Relaxed surfaces of In3BiSe (P21/m)

Miller indices refer to the conventional cell with roughly a = 7.1 Å, b = 4.5 Å, c = 10.3 Å, beta = 106.4°. A slab's termination, or an adsorbate's site, needn't be the most stable one. Unless it was free, the lattice is the bulk crystal's, which may come from another functional.

A (10-1) slab with In6Se2 beyond the crystal's formula (6 Bi, 24 In and 8 Se atoms), relaxed in r2SCAN+rVV10:
38
Lattice="4.4002 0 0 0 21.2399 0 0 0 25.2475" pbc="T T F"
Bi 1.1 7.729 7.409
In 3.3 9.565 7.439
In 3.3 1.157 7.943
In 3.3 5.13 7.902
In 3.3 16.175 8.011
Se 1.1 2.831 8.147
In 3.3 12.256 8.233
In 3.3 19.464 8.22
Se 1.1 13.821 8.275
In 1.1 9.048 10.122
In 1.1 19.708 10.213
Se 3.3 5.112 10.712
Se 3.3 15.781 10.752
Bi 3.3 10.826 10.938
Bi 3.3 0.307 10.995
In 1.1 2.87 11.082
In 1.1 13.505 11.36
In 1.1 6.599 11.571
In 1.1 17.256 11.603
In 3.3 20.228 13.645
In 3.3 9.646 13.677
In 3.3 2.74 13.888
In 3.3 13.374 14.166
Bi 1.1 5.418 14.309
Bi 1.1 15.938 14.252
Se 1.1 0.463 14.496
Se 1.1 11.133 14.535
In 3.3 17.776 15.035
In 3.3 7.196 15.125
Se 3.3 2.424 16.973
In 1.1 3.988 17.015
In 1.1 18.02 17.028
Se 3.3 13.413 17.101
In 1.1 0.069 17.237
In 1.1 11.114 17.345
In 1.1 15.087 17.304
In 1.1 6.679 17.808
Bi 3.3 8.515 17.838

A (10-1) slab with In6Se2 beyond the crystal's formula (6 Bi, 24 In and 8 Se atoms), relaxed in r2SCAN+rVV10:
38
Lattice="4.4002 0 0 0 21.2399 0 0 0 25.2475" pbc="T T F"
Bi 1.1 7.702 7.402
In 3.3 9.555 7.448
In 3.3 1.208 7.962
In 3.3 5.162 7.985
In 3.3 16.21 8.004
Se 1.1 2.892 8.185
In 3.3 12.263 8.198
Se 1.1 13.821 8.24
In 3.3 19.503 8.199
In 1.1 9.045 10.107
In 1.1 19.726 10.198
Se 3.3 15.802 10.745
Se 3.3 5.146 10.776
Bi 3.3 10.831 10.907
Bi 3.3 0.315 10.997
In 1.1 2.902 11.137
In 1.1 13.561 11.323
In 1.1 6.632 11.614
In 1.1 17.288 11.621
In 3.3 9.613 13.633
In 3.3 20.196 13.627
In 3.3 2.683 13.924
In 3.3 13.342 14.111
Bi 1.1 5.414 14.341
Bi 1.1 15.929 14.25
Se 1.1 0.443 14.502
Se 1.1 11.098 14.472
In 3.3 17.759 15.05
In 3.3 7.199 15.141
Se 3.3 2.423 17.008
In 1.1 3.981 17.049
In 1.1 17.982 17.049
Se 3.3 13.352 17.063
In 1.1 0.034 17.244
In 1.1 11.082 17.263
In 1.1 15.036 17.285
In 1.1 6.689 17.799
Bi 3.3 8.543 17.846

A (10-1) slab with In2 beyond the crystal's formula (4 Bi, 14 In and 4 Se atoms), relaxed in r2SCAN+rVV10:
22
Lattice="4.4002 0 0 0 10.62 0 0 0 30.8144" pbc="T T F"
In 3.3 7.587 8.463
In 1.1 9.22 9.885
Bi 3.3 0.483 10.285
Se 3.3 5.406 10.267
In 1.1 3.163 11.239
In 1.1 6.758 11.412
In 3.3 9.761 12.881
In 3.3 2.596 13.813
Bi 1.1 5.19 13.996
In 3.3 7.173 14.064
Se 1.1 0.416 14.175
Se 3.3 2.71 16.64
In 1.1 6.574 16.751
Bi 3.3 8.556 16.819
In 1.1 0.531 17.001
In 1.1 3.985 17.934
In 3.3 6.988 19.402
In 3.3 10.584 19.576
Bi 1.1 2.643 20.529
Se 1.1 8.341 20.547
In 3.3 4.526 20.929
In 1.1 6.159 22.351

A (10-1) slab with Bi4In2 beyond the crystal's formula (12 Bi, 26 In and 8 Se atoms), relaxed in r2SCAN+rVV10:
46
Lattice="8.8004 0 0 0 10.62 0 0 0 30.8144" pbc="T T F"
Bi 0.887 8.592 7.005
Bi 5.712 8.582 7
In 7.694 0.369 7.599
In 7.702 6.808 8.059
In 3.301 8.206 8.614
Se 3.296 5.959 9.97
In 0.739 9.322 10.039
In 5.866 9.302 10.041
Se 7.706 5.234 10.092
Bi 3.31 0.266 10.386
Bi 7.689 0.914 10.722
In 0.974 6.738 11.217
In 5.626 6.718 11.213
In 3.303 9.783 13.072
In 7.69 9.804 13.139
In 3.326 2.688 13.712
Bi 1.1 5.235 13.745
In 7.666 2.769 13.812
Bi 5.486 5.262 13.759
Se 5.464 0.449 14.25
Se 1.132 0.496 14.196
In 3.286 7.198 14.191
In 7.702 7.191 14.243
Se 7.668 2.631 16.619
Se 3.337 2.677 16.565
In 5.514 6.549 16.623
In 1.098 6.556 16.571
In 1.135 0.357 17.002
In 5.474 0.439 17.102
Bi 3.315 8.484 17.055
Bi 7.7 8.511 17.07
In 1.11 3.943 17.676
In 5.498 3.964 17.742
In 3.175 7.028 19.601
In 7.827 7.009 19.597
Bi 1.111 2.213 20.092
Bi 5.491 2.86 20.428
Se 1.095 8.512 20.722
In 2.934 4.444 20.774
In 8.061 4.424 20.775
Se 5.504 7.788 20.845
In 5.499 5.54 22.2
In 1.098 6.939 22.755
In 1.106 2.757 23.216
Bi 3.088 5.164 23.814
Bi 7.913 5.154 23.809

A (10-1) slab with Bi4In2 beyond the crystal's formula (12 Bi, 26 In and 8 Se atoms), relaxed in r2SCAN+rVV10:
46
Lattice="8.8004 0 0 0 10.62 0 0 0 30.8144" pbc="T T F"
Bi 5.704 8.645 7.002
Bi 0.902 8.658 7.005
In 7.695 0.423 7.61
In 7.709 6.888 8.045
In 3.304 8.221 8.585
Se 3.299 5.991 9.966
In 0.762 9.396 10.042
In 5.849 9.378 10.041
Se 7.707 5.293 10.067
Bi 3.311 0.309 10.393
Bi 7.694 0.956 10.743
In 0.973 6.793 11.195
In 5.631 6.777 11.191
In 3.302 9.8 13.054
In 7.693 9.813 13.111
In 3.33 2.704 13.744
Bi 1.1 5.251 13.719
Bi 5.487 5.28 13.732
In 7.66 2.785 13.839
Se 1.134 0.516 14.182
Se 5.464 0.47 14.231
In 3.285 7.22 14.204
In 7.704 7.212 14.253
Se 7.666 2.611 16.633
Se 3.336 2.656 16.583
In 1.096 6.535 16.562
In 5.515 6.527 16.611
In 1.141 0.342 16.976
In 5.47 0.422 17.071
Bi 3.314 8.466 17.082
Bi 7.7 8.495 17.096
In 1.107 3.934 17.703
In 5.499 3.947 17.76
In 3.169 6.97 19.624
In 7.828 6.954 19.619
Bi 1.107 2.17 20.071
Bi 5.489 2.818 20.421
Se 1.094 8.453 20.747
In 2.952 4.368 20.774
In 8.039 4.35 20.773
Se 5.502 7.755 20.848
In 5.497 5.526 22.229
In 1.092 6.858 22.769
In 1.106 2.704 23.205
Bi 3.096 5.102 23.813
Bi 7.898 5.088 23.809

A (10-1) slab with Bi4In6 beyond the crystal's formula (12 Bi, 30 In and 8 Se atoms), relaxed in r2SCAN+rVV10:
50
Lattice="8.8004 0 0 0 10.62 0 0 0 30.8144" pbc="T T F"
Bi 1.094 8.034 6.908
Bi 5.488 8.107 6.92
In 7.711 10.345 7.391
In 3.273 10.352 7.404
In 3.318 6.494 8.006
In 7.665 6.486 7.993
In 1.098 9.016 9.86
In 5.494 9.21 9.879
Se 3.346 5.191 10.265
Se 7.634 5.189 10.262
Bi 3.202 0.437 10.409
Bi 7.79 0.438 10.391
In 1.088 6.513 11.214
In 5.491 6.687 11.239
In 5.515 2.554 11.608
In 3.277 9.689 13.012
In 7.721 9.702 12.995
In 7.87 2.667 13.776
Bi 1.107 5.182 13.837
Bi 5.516 5.221 13.833
In 3.184 2.652 13.879
Se 5.499 0.367 14.101
Se 1.093 0.416 14.208
In 3.306 7.127 14.199
In 7.713 7.146 14.191
Se 7.707 2.71 16.607
In 1.088 6.601 16.623
In 5.495 6.619 16.615
Se 3.301 2.759 16.713
In 5.617 0.474 16.935
In 0.93 0.459 17.038
Bi 3.285 8.526 16.981
Bi 7.694 8.564 16.978
In 1.079 4.044 17.819
In 5.524 4.057 17.803
In 3.286 0.573 19.206
In 3.309 7.06 19.576
In 7.713 7.234 19.6
Bi 1.01 2.688 20.423
Bi 5.599 2.69 20.405
Se 5.455 8.555 20.549
Se 1.166 8.557 20.552
In 3.306 4.537 20.936
In 7.702 4.73 20.954
In 1.136 7.261 22.821
In 5.483 7.252 22.809
In 1.089 3.402 23.424
In 5.528 3.395 23.411
Bi 3.313 5.639 23.894
Bi 7.706 5.713 23.906

A (10-1) slab with Bi4In4 beyond the crystal's formula (12 Bi, 28 In and 8 Se atoms), relaxed in r2SCAN+rVV10:
48
Lattice="8.8004 0 0 4.4002 10.62 0 0 0 30.4533" pbc="T T F"
Bi 8.206 2.491 6.863
In 1.706 0.417 7.262
In 5.367 3.381 7.857
Bi 1.928 3.813 7.854
In 7.81 1.223 9.508
In 3.116 1.71 9.823
Bi 9.733 10.35 9.917
Se 5.664 5.18 9.991
Se 9.916 5.255 10.086
Bi 5.639 10.035 10.299
In 7.676 7.331 10.874
In 7.796 3.686 11.047
In 3.456 4.125 11.272
In 11.81 8.309 11.464
In 5.463 0.838 12.632
In 1.089 0.965 12.762
Bi 7.583 5.324 13.648
In 9.598 7.873 13.675
In 5.598 8.049 13.684
In 9.924 3.55 13.928
Bi 3.323 5.516 13.851
Se 12.072 10.259 13.884
In 5.394 3.347 13.99
Se 7.718 10.22 13.997
In 3.279 3.943 16.527
In 7.808 4.145 16.466
Se 9.884 7.894 16.453
Bi 1.082 1.977 16.604
Se 5.535 7.854 16.568
Bi 5.62 2.168 16.809
In 12.002 10.068 16.768
In 7.998 10.242 16.776
In 3.313 6.531 17.688
In 7.742 6.656 17.819
In 5.779 9.802 18.989
In 9.743 3.368 19.184
In 5.407 3.806 19.407
In 5.493 0.157 19.583
Bi 11.957 8.08 20.152
Se 3.285 2.24 20.371
Se 7.535 2.309 20.46
Bi 7.868 7.764 20.535
In 10.084 5.782 20.635
In 5.389 6.271 20.941
Bi 2.479 3.683 22.605
In 7.837 4.11 22.59
In 11.503 7.079 23.189
Bi 5.002 5.005 23.59

A (210) slab (8 Bi, 24 In and 8 Se atoms), relaxed in r2SCAN+rVV10 with the first 14 atoms held:
40
Lattice="10.3475 0 0 2.0115 10.9882 0 0 0 24.3338" pbc="T T F"
In 1.899 0.759 10.354
In 11.929 8.793 10.631
In 10.778 5.72 11.068
In 8.448 2.765 11.345
Se 3.578 2.539 11.647
Bi 9.037 8.023 11.661
In 6.934 10.641 11.834
In 5.425 7.396 12.5
Se 6.769 4.509 12.687
Bi 3.322 10.014 12.672
In 1.899 4.283 12.988
In 9.917 1.329 13.266
In 10.778 9.244 13.702
In 8.448 6.289 13.98
Bi 3.019 2.273 6.652
Se 8.773 9.721 7.075
In 3.205 8.898 7.627
In 4.961 0.474 7.963
In 0.408 1.547 8.026
In 7.585 7.636 8.703
In 10.707 10.603 8.666
In 2.201 4.104 8.792
Bi 9.428 4.258 8.9
Se 5.49 9.671 9.3
Bi 3.421 6.566 9.803
Se 6.753 1.033 10.047
In 5.572 4.131 9.953
Se 3.595 6.015 14.287
In 4.776 2.917 14.381
Bi 6.926 0.482 14.531
Se 6.869 8.366 15.034
Bi 0.919 2.791 15.433
In 8.146 2.944 15.541
In 4.774 10.4 15.631
In 1.652 7.433 15.668
In 9.939 5.501 16.307
In 5.387 6.574 16.371
In 9.154 9.139 16.707
Se 3.586 8.315 17.259
Bi 7.328 4.775 17.682

A (21-2) slab (10 Bi, 30 In and 10 Se atoms), relaxed in r2SCAN+rVV10 with the first 20 atoms held:
50
Lattice="10.62 0 0 -2.4978 10.888 0 0 0 27.0656" pbc="T T F"
In -1.022 9.174 11.277
Bi 2.949 3.492 11.604
In 5.135 8.85 11.722
Se 7.704 3.22 11.976
In 1.617 8.601 12.063
In 9.003 5.625 12.412
Se 5.414 0.118 12.499
In 5.485 5.376 12.753
Bi 7.671 10.734 12.871
In 1.022 5.052 13.198
In 1.475 1.842 13.868
Bi 2.949 7.048 14.194
In 7.633 1.518 14.313
Se 7.704 6.777 14.567
In 4.115 1.27 14.654
In -1.617 9.181 15.003
Se 5.414 3.674 15.089
In 5.485 8.933 15.344
Bi -0.451 3.403 15.462
In 1.022 8.609 15.789
Bi 8.267 3.396 7.237
In 3.249 9.618 7.548
Se 3.831 4.774 7.589
In 5.212 7.186 7.947
In 0.337 8.049 8.081
In -0.862 5.424 8.603
Bi 2.655 0.075 8.686
In 5.779 3.461 8.73
In 1.851 5.03 9.391
Se 4.984 10.708 9.499
In 8.942 2.11 9.781
Se 2.757 7.632 9.808
In 5.065 1.1 10.069
Bi 7.875 7.095 10.128
In 0.947 1.508 10.613
In 1.55 5.387 16.452
Bi 2.745 10.687 16.937
In 8.052 5.794 16.997
In 4.176 4.785 17.284
Se 7.863 10.151 17.257
Se 5.636 7.074 17.566
In 0.647 1.864 17.674
In 7.338 3.434 18.336
Bi -0.158 6.819 18.38
In 3.36 1.471 18.463
In -0.337 9.733 18.985
In 5.408 10.596 19.118
Se 9.287 2.12 19.476
In 7.371 8.165 19.518
Bi 4.851 3.499 19.829

A (012) slab (8 Bi, 24 In and 8 Se atoms), relaxed in r2SCAN+rVV10 with the first 20 atoms held:
40
Lattice="6.8805 0 0 -3.0251 13.2426 0 0 0 26.2741" pbc="T T F"
In 1.63 12.339 10.518
In 0.523 6.159 10.91
Bi 1.275 9.436 10.88
In 4.216 9.648 11.068
Se 6 3.326 11.335
Se 4.736 6.992 11.651
In 6.52 0.671 11.918
Bi 2.58 0.883 12.106
In 3.332 4.159 12.076
In -0.8 11.222 12.468
In 1.63 9.415 13.806
In 0.523 3.235 14.198
Bi 1.275 6.512 14.168
In 4.216 6.724 14.356
Se 6 0.402 14.623
Se 4.736 4.068 14.939
In 3.494 10.989 15.206
In 3.332 1.235 15.364
Bi -0.445 11.201 15.394
In -0.8 8.297 15.756
In 4.646 2.023 7.434
Bi 1.268 12.362 7.451
In 0.622 8.624 7.708
Se -0.832 6.213 8.295
In -2.791 12.358 8.32
Se -2.067 9.807 8.462
In -0.244 3.604 8.627
Bi 2.648 3.826 8.564
In 3.407 6.957 8.9
In 2.252 0.929 9.168
In 1.604 6.465 17.106
In 0.448 0.437 17.374
In 4.099 3.79 17.647
Bi 1.208 3.568 17.71
Se 2.897 10.83 17.812
Se 4.687 1.182 17.979
In 3.621 8.279 17.954
In 0.208 12.013 18.566
In -0.791 5.371 18.841
Bi -0.438 8.274 18.823

A (111) slab (8 Bi, 24 In and 8 Se atoms), relaxed in r2SCAN+rVV10 with the first 16 atoms held:
40
Lattice="8.1672 0 0 -0.1779 11.2428 0 0 0 26.3912" pbc="T T F"
Bi 3.951 2.561 10.709
Bi 4.038 8.682 11.107
In 2.219 5.857 11.228
In 2.467 0.074 11.257
Se 8.018 3.722 11.323
In 7.27 1.303 12.443
In 6.515 8.18 12.636
Se 5.768 5.762 13.755
In 3.151 9.41 13.822
In 3.4 3.626 13.85
Bi 1.581 0.801 13.972
Bi 1.667 6.923 14.369
In 8.015 4.098 14.491
In -0.081 9.557 14.52
Se 5.648 1.962 14.586
In 4.722 10.787 15.706
Bi 6.151 5.08 7.073
Se 1.587 8.843 7.193
In 4.21 1.908 7.586
In 7.367 2.493 7.702
Bi 6.342 10.899 7.677
In 0.289 6.636 7.877
In 4.106 7.787 7.965
Se 2.503 5.332 8.415
In 1.504 2.913 9.212
In 0.538 10.068 9.338
In 5.773 5.211 10.26
In 5.665 0.023 10.46
Se -0.047 7.627 10.513
In 4.275 6.513 15.855
In 1.166 1.907 17.047
Se 3.271 4.203 16.987
In 0.516 7.605 16.977
Bi 7.148 10.239 17.328
In 5.624 2.614 17.548
Se 3.312 0.063 17.799
In 5.705 7.708 18.139
In 2.945 8.658 18.133
Bi 7.383 5.319 18.202
In 2.254 5.637 19.249

A (121) slab (12 Bi, 36 In and 12 Se atoms), relaxed in r2SCAN+rVV10 with the first 20 atoms held:
60
Lattice="11.4954 0 0 5.196 13.0017 0 0 0 25.8783" pbc="T T F"
In 6.007 1.24 11.239
In 15.619 11.728 11.377
Bi 9.183 11.086 11.558
Se 6.073 4.096 11.691
In 7.822 8.23 11.65
In 10.553 4.099 12.224
Se 12.303 8.233 12.183
Bi 9.192 1.242 12.316
In 2.757 0.601 12.497
In 12.368 11.088 12.635
In 3.7 7.405 13.243
In 8.115 4.89 13.381
Bi 13.175 4.249 13.562
In 11.814 1.393 13.655
Se 15.261 10.26 13.695
Se 4.799 1.396 14.187
In 8.246 10.263 14.228
Bi 6.885 7.407 14.32
In 11.945 6.765 14.502
In 4.865 4.251 14.639
Bi 8.252 12.724 7.182
In 7.871 9.157 7.44
Bi 7.74 1.79 7.554
In 14.991 12.308 7.581
Se 4.274 4.626 7.969
In 4.727 2.007 8.271
Se 10.543 8.717 8.328
In 8.544 4.483 8.431
In 1.01 0.972 8.794
In 10.763 11.445 8.872
Bi 11.338 4.777 9.354
In 6.24 5.708 9.38
In 13.48 8.195 9.375
In 9.945 1.973 9.615
Se 13.593 11.056 9.708
In 6.689 11.099 9.907
Bi 5.312 8.394 10.102
Se 2.817 2.247 10.424
In 2.996 5.204 10.46
In 10.239 7.292 10.589
In 5.829 11.201 15.289
In 7.876 0.287 15.418
Se 8.055 3.245 15.454
Bi 10.756 10.099 15.776
In 9.379 7.394 15.972
Se 13.97 7.436 16.17
In 12.423 3.518 16.263
Bi 11.029 0.714 16.524
In 14.084 10.297 16.503
In 9.828 12.785 16.499
In 5.305 7.048 17.006
In 9.862 4.519 17.084
In 2.328 1.008 17.447
Se 5.525 9.776 17.55
In 6.145 3.484 17.608
Se 6.598 0.865 17.91
Bi 3.132 3.701 18.324
In 12.573 6.185 18.297
In 8.198 9.336 18.438
Bi 7.816 5.769 18.697

A (111) slab (8 Bi, 24 In and 8 Se atoms), relaxed in r2SCAN+rVV10 with the first 18 atoms held:
40
Lattice="8.1672 0 0 -0.1779 11.2428 0 0 0 27.3181" pbc="T T F"
Se 5.768 5.762 11.612
In 3.4 3.626 11.707
In 3.151 9.41 11.679
Bi 1.581 0.801 11.829
Bi 1.667 6.923 12.226
In 8.015 4.098 12.348
Se 5.648 1.962 12.443
In -0.081 9.557 12.376
In 4.722 10.787 13.563
In 4.145 6.42 13.755
Se 3.397 4.002 14.875
In 0.781 7.65 14.942
In 1.029 1.866 14.97
Bi 7.199 10.284 15.092
Bi 7.464 5.163 15.489
In 5.644 2.338 15.611
In 5.715 7.797 15.639
Se 3.277 0.202 15.706
In 5.857 0.58 7.465
Bi 3.933 3.256 8.174
Se 7.553 7.063 8.344
Bi 4.047 9.279 8.871
In 0.786 9.871 8.902
In 6.22 4.819 8.952
In 1.96 5.78 9.167
Se 0.237 3.494 9.452
In 4.081 0.93 10.042
In 7.313 1.054 10.104
In 6.356 8.227 10.458
In 2.511 8.98 16.86
In 1.731 4.91 17.214
In 4.963 5.034 17.276
Se 0.64 2.47 17.866
In 7.084 0.184 18.151
In 2.824 1.145 18.366
In -0.086 7.336 18.416
Bi 4.82 7.928 18.447
Se 1.314 10.143 18.974
Bi 5.112 2.708 19.144
In 3.188 5.384 19.853
